Relaxed surfaces of Ti3NbGe2C2 (P3m1)

Miller indices refer to the conventional cell with roughly a = 3.1 Å, c = 13.0 Å. A slab's termination, or an adsorbate's site, needn't be the most stable one. Unless it was free, the lattice is the bulk crystal's, which may come from another functional.

A (0001) slab (2 C, 2 Ge, 1 Nb and 3 Ti atoms), relaxed in r2SCAN with the first 3 atoms held:
8
Lattice="3.1032 0 0 -1.5516 2.6875 0 0 0 25.7106" pbc="T T F"
C 1.552 0.896 10.781
Ti 0 0 11.905
Ge 0 1.792 13.964
Ge 0 0 7.218
Nb 0 1.792 9.511
Ti 0 0 16.041
C 1.552 0.896 17.216
Ti 0 1.792 18.303

A (0001) slab with Cl added as an adsorbate (6 C, 1 Cl, 6 Ge, 3 Nb and 9 Ti atoms), relaxed in r2SCAN with the first 15 atoms held:
25
Lattice="0 5.375 0 -4.6549 2.6875 0 0 0 25.7106" pbc="T T F"
Ge 0 0 5.968
Ge -1.552 2.687 5.968
Ge -3.103 5.375 5.968
Nb -3.103 1.792 8.261
Nb 0 1.792 8.261
Nb -1.552 4.479 8.261
C -1.552 0.896 9.531
C -3.103 3.583 9.531
C 0 3.583 9.531
Ti 0 0 10.655
Ti -1.552 2.687 10.655
Ti -3.103 5.375 10.655
Ge -3.103 1.792 12.714
Ge 0 1.792 12.714
Ge -1.552 4.479 12.714
Ti 0 0 14.78
Ti -1.552 2.688 14.783
Ti -3.103 5.375 14.783
C -1.539 0.889 15.962
C -3.116 3.576 15.962
C 0 3.598 15.961
Ti -3.118 1.8 17.04
Ti 0 1.775 17.041
Ti -1.537 4.488 17.04
Cl 0 5.37 18.841

A (0001) slab with Cl added as an adsorbate (6 C, 1 Cl, 6 Ge, 3 Nb and 9 Ti atoms), relaxed in r2SCAN with the first 15 atoms held:
25
Lattice="0 5.375 0 -4.6549 2.6875 0 0 0 25.7106" pbc="T T F"
Ge 0 0 5.968
Ge -1.552 2.687 5.968
Ge -3.103 5.375 5.968
Nb -3.103 1.792 8.261
Nb 0 1.792 8.261
Nb -1.552 4.479 8.261
C -1.552 0.896 9.531
C -3.103 3.583 9.531
C 0 3.583 9.531
Ti 0 0 10.655
Ti -1.552 2.687 10.655
Ti -3.103 5.375 10.655
Ge -3.103 1.792 12.714
Ge 0 1.792 12.714
Ge -1.552 4.479 12.714
Ti -4.633 2.675 14.788
Ti -1.552 2.713 14.788
Ti -3.126 5.362 14.788
C -1.552 0.896 15.865
C -3.103 3.583 16.004
C 0 3.583 16.004
Ti -3.057 1.765 17.023
Ti -0.047 1.765 17.023
Ti -1.552 4.533 17.023
Cl -1.552 0.896 18.883
